Relaxed surfaces of Sr3SeSn4 (I4/mcm)

Miller indices refer to the conventional cell with roughly a = 8.7 Å, c = 12.8 Å. A slab's termination, or an adsorbate's site, needn't be the most stable one. Unless it was free, the lattice is the bulk crystal's, which may come from another functional.

A (100) slab (6 Se, 24 Sn and 18 Sr atoms), relaxed in r2SCAN+rVV10:
48
Lattice="8.8032 0 0 0 12.4757 0 0 0 27.1667" pbc="T T F"
Sr 7.209 0 7.832
Sr 1.594 6.238 7.832
Sn 1.1 2.152 7.926
Sn 7.703 4.086 7.926
Sn 7.703 8.39 7.926
Sn 1.1 10.323 7.926
Se 4.511 0 9.183
Sr 4.402 3.119 9.225
Se 4.292 6.238 9.183
Sr 4.402 9.357 9.225
Sn 7.726 2.245 10.184
Sn 1.077 3.992 10.184
Sn 1.077 8.483 10.184
Sn 7.726 10.23 10.184
Sr 1.586 0 10.623
Sr 7.217 6.238 10.623
Sr 6.008 0 12.031
Sr 2.795 6.238 12.031
Sn 3.313 2.188 12.496
Sn 5.49 4.049 12.496
Sn 5.49 8.426 12.496
Sn 3.313 10.287 12.496
Se 0 0 13.583
Sr 0 3.119 13.583
Se 0 6.238 13.583
Sr 0 9.357 13.583
Sn 5.49 2.188 14.671
Sn 3.313 4.049 14.671
Sn 3.313 8.426 14.671
Sn 5.49 10.287 14.671
Sr 2.795 0 15.135
Sr 6.008 6.238 15.135
Sr 7.217 0 16.543
Sr 1.586 6.238 16.543
Sn 1.077 2.245 16.983
Sn 7.726 3.992 16.983
Sn 7.726 8.483 16.983
Sn 1.077 10.23 16.983
Sr 4.402 3.119 17.942
Sr 4.402 9.357 17.942
Se 4.292 0 17.984
Se 4.511 6.238 17.984
Sn 7.703 2.152 19.241
Sn 1.1 4.086 19.241
Sn 1.1 8.39 19.241
Sn 7.703 10.323 19.241
Sr 1.594 0 19.334
Sr 7.209 6.238 19.334

A (001) slab (4 Se, 16 Sn and 12 Sr atoms), relaxed in r2SCAN+rVV10 with the first 16 atoms held:
32
Lattice="8.8032 0 0 0 8.8032 0 0 0 25.5098" pbc="T T F"
Sn 5.645 1.244 10.066
Sn 1.244 3.158 10.066
Sn 7.559 5.645 10.066
Sn 3.158 7.559 10.066
Sr 0 0 10.819
Sr 4.402 4.402 10.819
Sn 3.158 1.244 11.572
Sn 7.559 3.158 11.572
Sn 1.244 5.645 11.572
Sn 5.645 7.559 11.572
Se 0 0 13.938
Sr 5.883 1.482 13.938
Sr 1.482 2.92 13.938
Se 4.402 4.402 13.938
Sr 7.321 5.883 13.938
Sr 2.92 7.321 13.938
Se 0 0 7.56
Se 4.402 4.402 7.56
Sr 2.844 1.558 7.804
Sr 7.245 2.844 7.804
Sr 1.558 5.96 7.804
Sr 5.96 7.245 7.804
Sn 3.221 1.18 16.263
Sn 7.623 3.221 16.263
Sn 1.18 5.582 16.263
Sn 5.582 7.623 16.263
Sr 0 0 16.993
Sr 4.402 4.402 16.993
Sn 5.719 1.318 17.81
Sn 1.318 3.084 17.81
Sn 7.486 5.719 17.81
Sn 3.084 7.486 17.81

A (310) slab (8 Se, 32 Sn and 24 Sr atoms), relaxed in r2SCAN+rVV10 with the first 32 atoms held:
64
Lattice="12.4757 0 0 -6.2379 13.919 0 0 0 24.9619" pbc="T T F"
Sn 3.872 5.749 10.484
Sn 8.604 5.749 10.484
Sr 0 6.05 10.634
Sr 0 10.68 10.607
Sn -3.872 10.53 10.908
Sn 3.872 10.53 10.908
Se 0 0 11.089
Sr 3.119 0 11.089
Se 6.238 0 11.089
Sr 9.357 0 11.089
Sn 2.366 3.389 11.27
Sn 10.11 3.389 11.27
Sr 6.238 7.869 11.544
Sr 6.238 3.239 11.571
Sn -2.366 8.17 11.694
Sn 2.366 8.17 11.694
Sn -2.366 11.317 13.268
Sn 2.366 11.317 13.268
Sr 0 2.329 13.39
Sr 6.238 11.618 13.418
Sn 3.872 2.179 13.691
Sn 8.604 2.179 13.691
Se 0 5.568 13.873
Sr 3.119 5.568 13.873
Se 6.238 5.568 13.873
Sr 9.357 5.568 13.873
Sn -3.872 8.957 14.054
Sn 3.872 8.957 14.054
Sr 0 13.437 14.328
Sr 0 8.806 14.355
Sn -3.872 13.738 14.478
Sn 3.872 13.738 14.478
Sn 2.563 0.181 7.497
Sn 9.913 0.181 7.497
Sr 6.238 0.097 8.138
Sr 6.238 5.303 8.107
Sn 2.237 4.809 8.235
Sn 10.239 4.809 8.235
Sr -2.989 8.345 8.202
Sr 2.989 8.345 8.202
Se 6.238 8.307 8.22
Sn -2.659 11.678 8.37
Sn 2.659 11.678 8.37
Se 0 8.322 8.57
Sr 6.238 11.605 8.739
Sn 3.877 2.519 8.793
Sn 8.599 2.519 8.793
Sr 0 2.11 8.903
Sr 6.238 3.458 16.059
Sn 2.361 3.049 16.169
Sn 10.114 3.049 16.169
Sr 6.238 7.881 16.223
Se 0 11.165 16.391
Sn -2.659 7.809 16.592
Sn 2.659 7.809 16.592
Sn 4.001 0.759 16.727
Sn 8.475 0.759 16.727
Se 6.238 11.179 16.742
Sr 0 5.471 16.824
Sr -2.989 11.141 16.76
Sr 2.989 11.141 16.76
Sr 0 0.265 16.855
Sn 3.675 5.387 17.465
Sn 8.801 5.387 17.465

A (211) slab (6 Se, 24 Sn and 18 Sr atoms), relaxed in r2SCAN+rVV10 with the first 20 atoms held:
48
Lattice="8.8124 0 0 4.434 14.6109 0 0 0 28.028" pbc="T T F"
Sn 9.373 11.864 11.967
Sn 3.715 8.254 12.211
Se 4.415 1.334 12.393
Sn 9.55 9.025 12.575
Sn 3.892 5.416 12.819
Sr 6.623 3.327 13.332
Sn 8.289 0.277 13.391
Sr 3.716 11.284 13.638
Sn 7.065 11.278 13.635
Sr 2.217 2.894 14.252
Se 8.831 5.321 14.27
Sr 6.632 7.747 14.289
Sn 6.219 13.974 14.905
Sr 9.568 13.968 14.902
Sn 9.373 10.365 15.15
Sr 2.226 7.314 15.209
Sn 4.958 5.225 15.721
Sn 8.112 1.616 15.966
Se 4.434 9.307 16.147
Sn 5.134 2.387 16.329
Sr 6.937 5.978 8.151
Sn 9.638 3.85 8.452
Sn 0.693 0.954 8.58
Se 8.644 8.211 8.814
Sn 7.091 2.608 9.111
Sr 11.006 9.855 9.595
Sn 3.823 6.712 9.705
Sr 3.756 3.229 10.148
Se 4.392 11.848 10.484
Sr 6.605 9.605 10.616
Sr 11.191 14.256 10.638
Sn 9.225 2.477 11.149
Sr 9.537 6.028 11.237
Sn 6.195 6.187 11.325
Sr 6.598 13.923 11.347
Sn 12.681 13.432 16.491
Sr 8.168 4.77 17.129
Sr 6.634 11.301 17.152
Sn 8.343 8.26 17.261
Sn 2.686 4.622 17.524
Sr 2.469 0.924 17.807
Sr 10.874 11.024 17.932
Se 8.783 13.28 17.863
Sr 5.146 7.434 18.39
Sn 5.208 4.007 18.7
Sn 10.631 7.55 18.952
Sn 8.475 9.561 19.922
Sn 8.087 6.711 19.961

A (001) slab (16 Se, 64 Sn and 48 Sr atoms), relaxed in r2SCAN+rVV10:
128
Lattice="12.4496 0 0 0 24.8991 0 0 0 27.8757" pbc="T T F"
Se 6.306 0.044 7.555
Se 0.09 0.371 7.571
Se 6.135 5.854 7.571
Se 12.368 6.181 7.555
Sr 9.483 0.937 7.933
Sr 9.192 5.287 7.933
Sr 3.337 7.205 7.905
Sr 2.888 23.919 7.905
Sr 5.308 2.987 7.994
Sr 0.917 3.238 7.994
Sr 11.277 8.96 8.024
Sr 7.397 22.164 8.024
Sn 3.116 13.616 9.826
Sn 7.717 15.558 9.758
Sn 10.957 15.566 9.758
Sn 3.109 17.508 9.826
Sn 5.014 9.422 9.908
Sn 9.392 11.229 9.921
Sn 9.282 19.895 9.921
Sn 1.211 21.701 9.908
Sn 1.336 9.421 10.002
Sn 4.889 21.703 10.002
Sn 3.11 1.365 10.106
Sn 7.682 3.085 10.137
Sn 10.992 3.14 10.137
Sn 3.115 4.86 10.106
Sn 9.308 7.524 10.236
Sn 9.367 23.6 10.236
Sr 6.217 6.236 10.771
Sr 0.007 24.888 10.771
Sr 0.026 6.23 10.892
Sr 6.242 12.542 10.855
Sr 12.432 18.582 10.855
Sr 6.198 24.894 10.892
Sr 0.028 12.534 10.954
Sr 6.197 18.59 10.954
Sn 1.574 15.564 11.442
Sn 4.651 15.56 11.442
Sn 3.155 7.684 11.491
Sn 7.607 9.434 11.508
Sn 9.358 13.837 11.5
Sn 9.317 17.287 11.5
Sn 11.067 21.689 11.508
Sn 3.07 23.44 11.491
Sn 11.094 9.386 11.564
Sn 3.158 11.038 11.56
Sn 3.067 20.086 11.56
Sn 7.581 21.738 11.564
Sn 9.356 1.35 11.714
Sn 1.405 3.108 11.657
Sn 4.82 3.117 11.657
Sn 9.318 4.875 11.714
Sr 9.343 11.418 13.849
Sr 7.19 15.561 13.773
Sr 11.484 15.563 13.773
Sr 9.332 19.706 13.849
Se 6.202 6.248 13.879
Sr 5.204 9.34 13.905
Se 6.203 12.451 13.913
Sr 3.112 13.416 13.898
Sr 3.113 17.708 13.898
Se 0.022 18.673 13.913
Sr 1.021 21.783 13.905
Se 0.023 24.876 13.879
Se 6.203 0.001 13.962
Sr 3.112 0.967 13.978
Sr 3.113 5.258 13.978
Se 0.022 6.224 13.962
Sr 9.332 7.257 14.026
Sr 1.021 9.334 13.971
Se 0.023 12.426 13.997
Se 6.202 18.697 13.997
Sr 5.204 21.79 13.971
Sr 9.343 23.867 14.026
Sr 7.19 3.111 14.103
Sr 11.484 3.113 14.103
Sn 9.356 13.799 16.162
Sn 1.405 15.557 16.219
Sn 4.82 15.567 16.219
Sn 9.318 17.325 16.162
Sn 3.067 7.637 16.316
Sn 7.581 9.289 16.311
Sn 11.094 21.835 16.311
Sn 3.158 23.487 16.316
Sn 9.358 1.388 16.375
Sn 1.574 3.114 16.434
Sn 4.651 3.111 16.434
Sn 9.317 4.837 16.375
Sn 11.067 9.24 16.368
Sn 3.07 10.99 16.385
Sn 3.155 20.134 16.385
Sn 7.607 21.884 16.368
Sr 0.028 0.085 16.921
Sr 6.197 6.14 16.921
Sr 6.242 0.093 17.021
Sr 12.432 6.132 17.021
Sr 6.198 12.445 16.984
Sr 0.026 18.679 16.984
Sr 0.007 12.439 17.105
Sr 6.217 18.685 17.105
Sn 9.367 11.151 17.64
Sn 9.308 19.973 17.64
Sn 7.682 15.534 17.738
Sn 10.992 15.59 17.738
Sn 3.11 13.814 17.769
Sn 3.115 17.309 17.769
Sn 4.889 9.253 17.874
Sn 1.336 21.871 17.874
Sn 3.116 1.166 18.05
Sn 3.109 5.058 18.05
Sn 9.282 7.445 17.954
Sn 1.211 9.252 17.967
Sn 5.014 21.872 17.967
Sn 9.392 23.679 17.954
Sn 7.717 3.108 18.117
Sn 10.957 3.117 18.117
Sr 7.397 9.715 19.852
Sr 9.483 13.387 19.943
Sr 5.308 15.437 19.882
Sr 0.917 15.687 19.882
Sr 9.192 17.737 19.943
Sr 11.277 21.409 19.852
Sr 2.888 11.469 19.971
Sr 3.337 19.655 19.971
Se 6.306 12.493 20.32
Se 0.09 12.82 20.304
Se 6.135 18.304 20.304
Se 12.368 18.631 20.32
